Relaxed structures from a DFT study of an O vacancy near the interface of SiO2 on the polar faces of GaN

They can include metastable forms and reference structures, such as a clean host or a free molecule. Learned potentials proposed many of the starting structures, and made any amorphous part.

A periodic cell (Ga158H12N150O145Si66, charge +2), relaxed in HSE06:
531
Lattice="11.0371 11.4701 0 -11.9201 11.4701 0 0.483 -0.349 25.1699" pbc="T T T"
N 2.263 8.955 0.431
N 3.066 5.776 0.451
N -3.032 7.28 0.535
N -9.206 8.863 0.458
N -3.493 18.695 0.524
N -6.902 11.132 0.601
N 4.59 11.161 0.603
N -2.118 4.217 0.707
N 0.052 6.546 0.653
N -6.074 8.036 0.704
N 5.373 8.06 0.655
N -2.591 15.686 0.708
N -5.759 16.388 0.682
N 2.769 17.229 0.739
N -0.35 17.963 0.737
N 0.964 3.487 0.812
N -0.782 9.629 0.841
N -3.776 10.369 0.801
N 7.708 10.363 0.848
N 5.814 16.394 0.76
N -1.229 21.049 0.843
N -1.185 1.206 0.913
N -10.057 11.938 0.851
N 1.452 12.01 0.859
N -1.627 12.702 0.919
N -4.751 13.423 0.886
N 6.75 13.426 0.916
N -7.844 14.22 0.932
N 0.543 14.986 0.885
N 3.659 14.241 0.994
Ga 1.82 7.135 1.182
Ga -7.427 9.367 1.22
Ga 4.055 9.408 1.211
Ga -3.971 16.927 1.249
Ga 2.723 4.033 1.336
Ga -0.375 4.781 1.331
Ga -3.47 5.479 1.279
Ga 4.904 6.24 1.266
Ga -1.255 7.816 1.292
Ga 7.177 8.566 1.331
Ga -10.475 10.103 1.346
Ga 0.999 10.185 1.348
Ga -8.225 12.376 1.337
Ga 1.412 18.542 1.279
Ga -1.687 19.221 1.266
Ga -2.512 2.456 1.446
Ga -4.309 8.592 1.355
Ga -5.177 11.607 1.373
Ga 6.319 11.613 1.389
Ga 3.281 12.403 1.372
Ga -2.975 13.934 1.442
Ga -0.843 16.234 1.381
Ga 4.542 17.698 1.385
Ga 0.543 1.72 1.499
Ga -2.059 10.938 1.49
Ga 9.439 10.905 1.502
Ga 0.097 13.224 1.521
Ga -6.075 14.686 1.49
Ga 5.436 14.692 1.532
Ga 2.298 15.5 1.466
N 4.938 6.279 3.224
N 1.879 7.08 3.171
N -7.402 9.337 3.219
N 4.076 9.348 3.201
N -3.898 16.985 3.241
N 2.749 4.018 3.287
N -0.338 4.762 3.289
N -3.423 5.529 3.259
N -6.502 6.279 3.322
N -1.237 7.814 3.253
N -4.301 8.568 3.293
N 7.168 8.551 3.276
N 1.007 10.112 3.29
N -5.179 11.613 3.335
N 6.304 11.613 3.346
N -8.254 12.384 3.315
N 3.232 12.387 3.343
N -0.803 16.213 3.34
N 1.438 18.534 3.258
N -1.69 19.263 3.254
N 0.566 21.558 3.298
N 0.575 1.704 3.413
N -2.53 2.464 3.391
N -2.083 10.875 3.414
N 9.406 10.866 3.423
N 0.125 13.174 3.438
N -2.99 13.93 3.393
N -6.069 14.687 3.404
N 5.425 14.689 3.444
N 2.308 15.472 3.396
Ga 3.188 5.799 3.902
Ga 0.116 6.553 3.884
Ga -2.982 7.288 3.944
Ga -6.079 8.072 3.929
Ga 5.387 8.062 3.89
Ga -9.142 8.828 3.935
Ga 2.335 8.84 3.902
Ga -6.947 11.101 3.948
Ga -5.644 16.495 3.945
Ga -0.34 18.012 3.91
Ga -3.434 18.743 3.934
Ga -1.197 1.193 4.021
Ga 0.995 3.507 3.964
Ga -2.106 4.267 3.954
Ga -5.168 5.022 3.984
Ga -0.752 9.582 3.952
Ga -3.857 10.346 3.983
Ga 7.622 10.332 3.967
Ga 4.539 11.102 3.959
Ga -10.016 11.872 3.957
Ga 1.464 11.884 3.978
Ga -1.651 12.667 4.029
Ga -4.751 13.397 4.002
Ga 6.746 13.394 4.01
Ga -7.855 14.183 3.96
Ga 3.641 14.178 4.005
Ga 0.538 14.97 4.015
Ga -2.578 15.731 3.967
Ga 2.762 17.267 3.957
Ga -1.196 21.025 3.954
N 1.008 3.482 5.904
N -2.101 4.256 5.903
N -5.171 5.015 5.928
N 3.227 5.78 5.853
N 0.136 6.541 5.853
N -2.971 7.288 5.899
N -6.055 8.061 5.898
N 5.417 8.054 5.867
N -9.13 8.829 5.896
N 2.349 8.835 5.864
N -0.733 9.574 5.9
N -3.844 10.337 5.937
N 7.633 10.331 5.918
N -6.934 11.101 5.915
N 4.547 11.097 5.919
N -10.019 11.871 5.909
N 1.455 11.864 5.927
N -4.75 13.4 5.943
N 6.741 13.397 5.944
N -7.839 14.182 5.918
N -2.562 15.719 5.921
N -5.627 16.487 5.9
N 2.783 17.254 5.9
N -0.323 18.005 5.882
N -3.419 18.75 5.902
N -1.179 21.036 5.909
N -1.186 1.18 5.964
N -1.637 12.643 5.976
N 3.646 14.174 5.95
N 0.55 14.943 5.95
Ga 0.6 1.69 6.55
Ga 2.766 4.011 6.528
Ga -0.326 4.75 6.505
Ga 1.914 7.052 6.49
Ga -1.203 7.802 6.522
Ga 7.179 8.555 6.548
Ga -10.456 10.095 6.545
Ga 9.408 10.84 6.53
Ga -8.26 12.385 6.536
Ga 3.217 12.375 6.546
Ga -2.983 13.924 6.549
Ga 8.505 13.934 6.537
Ga -6.063 14.703 6.547
Ga 2.322 15.478 6.539
Ga -0.786 16.221 6.528
Ga 1.451 18.512 6.52
Ga -1.654 19.266 6.543
Ga -3.42 5.515 6.585
Ga -6.495 6.279 6.57
Ga 4.981 6.282 6.556
Ga -4.292 8.553 6.563
Ga -7.369 9.322 6.566
Ga 4.109 9.316 6.558
Ga 1.022 10.084 6.56
Ga -2.062 10.833 6.554
Ga -5.17 11.614 6.566
Ga 6.316 11.61 6.559
Ga 0.148 13.145 6.572
Ga 5.426 14.696 6.554
Ga -3.879 16.981 6.587
N -0.327 4.726 8.448
N 1.952 7.048 8.421
N 0.627 1.681 8.522
N 2.764 4.017 8.471
N -3.431 5.495 8.546
N 5.011 6.271 8.525
N -1.202 7.792 8.472
N -4.275 8.541 8.527
N 7.199 8.559 8.514
N -7.35 9.313 8.544
N 4.131 9.312 8.536
N -10.437 10.107 8.512
N 1.034 10.075 8.535
N -2.028 10.807 8.508
N 9.432 10.837 8.478
N -5.15 11.611 8.527
N 6.334 11.611 8.511
N -8.248 12.385 8.493
N 3.218 12.373 8.495
N 0.176 13.123 8.545
N -2.979 13.899 8.487
N 8.499 13.921 8.47
N -6.052 14.703 8.506
N 5.425 14.695 8.5
N 2.315 15.488 8.471
N -0.782 16.199 8.472
N 4.554 17.732 8.532
N 1.465 18.502 8.459
N -1.652 19.275 8.515
N -3.876 16.964 8.56
Ga 0.18 6.525 8.982
Ga 9.842 12.652 9.025
Ga 1.015 3.499 9.12
Ga -2.088 4.215 9.127
Ga -3.799 10.328 9.136
Ga -6.925 11.128 9.121
Ga 4.562 11.13 9.107
Ga -1.642 12.623 9.058
Ga -4.742 13.417 9.145
Ga 6.739 13.412 9.133
Ga -7.839 14.202 9.075
Ga 3.631 14.198 9.054
Ga 0.57 14.957 9.099
Ga -2.534 15.669 9.144
Ga -0.294 17.978 9.057
Ga 1.887 20.261 9.125
Ga -1.154 21.065 9.133
Ga 3.241 5.778 9.169
Ga -2.948 7.265 9.172
Ga -6.019 8.013 9.184
Ga 5.467 8.029 9.194
Ga 2.347 8.792 9.159
Ga -0.708 9.528 9.199
Ga 7.676 10.341 9.154
Ga 1.504 11.83 9.194
Ga -9.974 11.866 9.184
Ga 5.84 16.448 9.238
Ga 2.782 17.244 9.182
Ga -3.428 18.748 9.167
Ga -5.641 16.456 9.259
N 0.261 6.517 10.846
N -1.177 1.189 10.93
N 3.581 14.223 10.937
N -1.612 12.609 10.984
N -7.877 14.219 10.969
N -0.294 17.976 10.975
N 0.973 3.488 11.132
N -2.086 4.182 11.071
N 3.272 5.767 11.094
N 2.39 8.807 11.123
N -3.736 10.337 11.074
N 7.749 10.361 11.093
N -6.935 11.127 11.114
N 4.552 11.151 11.072
N -4.763 13.404 11.11
N 6.717 13.41 11.084
N 0.537 14.932 11.064
N -2.535 15.607 11.072
N 2.781 17.247 11.11
N 1.912 20.257 11.062
N -1.089 21.029 11.14
N -2.943 7.231 11.151
N -6.008 8.022 11.204
N 5.5 8.055 11.208
N -0.653 9.444 11.209
N -3.411 18.74 11.172
N 1.531 11.838 11.313
N -9.946 11.885 11.274
N -5.66 16.427 11.3
N 5.804 16.41 11.253
Ga -7.369 9.31 11.439
Ga 0.142 13.125 11.421
Ga -1.604 19.231 11.417
Ga 0.55 1.663 11.478
Ga 4.153 9.351 11.47
Ga -0.34 4.846 11.57
Ga -1.104 7.576 11.641
Ga -1.938 10.816 11.682
Ga 9.526 10.897 11.684
Ga -5.106 11.593 11.658
Ga 6.37 11.616 11.705
Ga 3.35 12.514 11.737
Ga -2.964 13.828 11.734
Ga 8.515 13.864 11.695
Ga 5.309 14.572 11.722
Ga -0.783 16.219 11.656
Ga 2.774 4.012 11.789
Ga -3.429 5.42 11.786
Ga 1.927 6.99 11.784
Ga -4.209 8.569 11.77
Ga -8.134 12.515 11.781
Ga -6.162 14.58 11.759
Ga 2.307 15.467 11.762
Ga -3.829 16.893 11.788
Ga 1.436 18.469 11.819
Ga 7.265 8.629 11.894
Ga -10.365 10.046 11.911
Ga 4.939 6.291 11.975
Ga 1.087 9.991 12.008
Ga 4.485 17.703 11.966
O -0.815 6.029 13.028
O 4.452 13.472 13.201
H 2.754 3.886 13.318
H 1.728 6.885 13.299
O 10.276 11.395 13.292
O -7.092 13.447 13.292
H 2.244 15.336 13.283
H 1.241 18.446 13.332
O -1.245 11.236 13.353
O 6.066 11.166 13.401
O -5.209 11.318 13.425
O 8.459 13.318 13.415
O -0.813 16.654 13.401
O -3.001 13.21 13.473
O -3.488 16.678 13.528
O -3.221 5.232 13.578
O -4.115 8.86 13.575
O -9.815 9.743 13.612
O 7.408 8.923 13.683
O 4.743 6.523 13.785
O 1.369 9.611 13.778
O 4.426 17.672 13.798
Si -1.775 5.469 14.228
Si -4.591 10.183 14.32
Si -2.123 12.174 14.305
Si 9.276 12.226 14.28
Si -2.104 16.683 14.341
Si 6.944 10.292 14.428
O -1.166 4.107 14.817
O -8.112 8.004 14.841
Si 4.477 13.808 14.822
O 8.248 11.147 14.926
Si -6.925 13.735 14.922
O 5.585 15.014 14.93
Si -9.075 9.304 14.963
O -3.146 10.894 15.037
O -5.696 14.82 14.959
Si 2.18 9.359 15.148
Si 3.559 18.006 15.126
Si 3.936 6.635 15.184
O 3.012 7.971 15.202
O 3.285 10.553 15.231
O 2.918 5.362 15.305
O -1.725 6.64 15.344
O 3.004 14.307 15.265
O -2.051 15.391 15.312
O 2.363 16.888 15.289
O -2.088 18.002 15.31
O -0.848 1.537 15.373
O -8.117 10.553 15.35
O -1.288 12.9 15.468
O -5.55 9.958 15.579
O -8.279 14.333 15.585
O 1.1 3.314 15.653
O 5.914 10.085 15.674
O 4.868 12.545 15.748
Si -0.481 3.044 15.829
O -6.493 12.458 15.821
O 0.473 14.872 15.76
Si 2.006 15.421 15.893
Si 2.531 3.971 16.024
O -4.036 5.769 16.079
Si -6.765 10.892 16.144
Si 4.61 10.964 16.07
Si -1.047 14.408 16.076
O -4.351 16.967 16.084
Si 6.399 15.691 16.163
O 0.971 20.481 16.182
O -3.181 8.526 16.326
Si -5.011 15.481 16.278
Si -2.894 6.91 16.407
O 4.91 6.663 16.529
O 1.213 9.386 16.486
Si -2.725 10.064 16.482
Si -3.207 18.092 16.466
O -6.633 6.589 16.566
O -1.163 10.365 16.62
O 7.565 14.659 16.572
O 8.291 8.185 16.676
O -1.395 21.102 16.899
O -4.044 14.385 16.976
O -6.245 15.75 17.295
O -1.033 3.21 17.358
O 5.336 15.78 17.382
Si 9.045 9.368 17.501
Si 0.161 10.024 17.52
O -3.627 10.869 17.509
O 2.26 15.518 17.456
Si 0.085 20.753 17.475
O 2.362 4.353 17.588
O 4.29 10.668 17.625
O -1.523 14.373 17.641
O -6.856 10.509 17.697
O 8.138 10.697 17.676
Si 5.421 5.795 17.819
Si -2.561 3.048 17.911
O -2.386 6.649 17.918
Si 4.932 17.26 17.919
O -2.631 17.621 17.909
O -10.357 10.537 18.336
Si -3.043 14.313 18.259
O 0.85 11.247 18.365
O 0.115 19.428 18.418
O -0.525 9.137 18.727
O 8.193 13.125 18.663
O -5.15 17.675 18.662
O -4.781 6.267 18.82
O -2.959 4.257 18.918
O 4.229 5.686 18.907
Si 2.389 16.18 18.897
Si 3.087 4.547 19.003
Si 7.707 11.608 18.957
O 3.7 17.139 18.952
O -2.54 20.413 19.03
Si -3.202 5.848 19.068
Si -3.688 11.357 19.05
O -3.227 12.913 19.073
Si -3.642 17.181 19.101
Si 4.606 11.047 19.16
O 6.139 11.509 19.24
O -3.444 15.561 19.231
O 1.076 17.053 19.241
Si -6.694 10.791 19.281
O -8.268 14.568 19.352
O 3.733 12.374 19.485
O -5.164 11.153 19.613
O -7.57 12.089 19.569
Si 0.593 18.529 19.677
O -2.768 10.281 19.827
O 2.561 14.905 19.841
Si -10.507 11.105 19.852
Si 0.973 11.287 20.013
O -10.049 12.661 19.997
O -7.196 9.505 20.134
Si -1.286 9.716 20.068
O 4.274 9.726 20.107
O 2.102 5.022 20.207
Si -8.52 13.219 20.163
Si 9.596 9.93 20.303
O 10.925 10.843 20.292
O 8.403 11.013 20.3
Si 2.919 13.451 20.381
O 1.861 19.23 20.38
O -2.466 6.245 20.483
O 1.81 10.008 20.532
O -3.241 17.907 20.482
O -0.498 11.011 20.618
O 1.509 12.671 20.62
O -0.632 18.347 20.732
O 2.627 7.522 20.785
O -9.571 10.296 20.884
Si -8.508 9.09 20.992
Si 3.054 9.107 20.993
O -1.303 8.497 21.111
Si 1.859 6.19 21.266
Si -2.094 18.684 21.32
O 0.224 6.342 21.393
Si -1.316 6.928 21.392
O -2.292 20.289 21.464
O -8.063 13.602 21.665
O 3.787 13.817 21.681
O -6.586 11.511 22.357
O 4.942 11.571 22.375
O -8.239 8.821 22.569
O 3.25 9.125 22.611
Si -7.144 12.937 22.804
O 2.324 5.623 22.855
Si 4.488 13.017 22.868
O -2.259 18.163 22.868
O -1.677 6.695 22.995
O 4.825 4.555 23.296
O -5.692 8.962 23.428
O 5.824 9.023 23.356
O -1.694 2.233 23.624
O -3.074 4.434 23.625
O -0.306 4.502 23.612
O 1.06 7.828 23.559
O -2.197 13.712 23.633
O -5.978 13.779 23.554
O -3.609 15.884 23.635
O 4.488 15.907 23.566
O -0.874 16.04 23.571
O 1.895 16.546 23.576
O 0.611 19.124 23.575
O 1.108 1.201 23.745
O -4.445 6.606 23.672
O 6.976 6.589 23.652
O 4.324 7.039 23.7
O -3.031 8.685 23.677
O 5.699 13.719 23.682
Si 3.734 5.554 23.819
O 8.356 8.643 23.818
Si 2.223 8.887 23.848
O -9.859 10.206 23.849
O 1.552 10.367 23.85
O 9.928 10.645 23.84
Ga -5.878 10.699 23.788
O -1.552 10.711 23.83
Ga 5.635 10.739 23.795
O -4.135 11.239 23.774
O 7.382 11.253 23.831
O 0.671 12.823 23.809
O 3.896 18.349 23.818
Si 1.789 20.162 23.835
Ga 0.441 6.127 23.871
O 3.257 12.614 23.927
Ga -5.402 15.535 23.896
Ga 0.305 17.354 23.943
Si -2.918 7.12 23.976
O -8.246 12.493 23.966
Ga 6.201 15.506 23.997
Si -3.386 18.529 23.953
Ga -0.635 0.889 24.109
Si -1.672 3.761 24.066
Si -5.717 7.564 24.106
Si 5.782 7.64 24.056
Ga -1.067 12.422 24.106
Si -2.176 15.252 24.05
Si 3.348 16.848 24.114
Si -3.019 10.202 24.202
Si 8.459 10.172 24.25
Si -9.635 11.742 24.265
Si 1.865 11.891 24.278
H 1.399 3.026 24.967
H -0.359 9.405 24.996
H -4.268 13.044 25.031
H 1.029 14.568 25.033
H -0.799 20.82 24.998
H 7.191 13.05 25.062
H -7.249 13.861 25.09
H 4.208 13.924 25.151
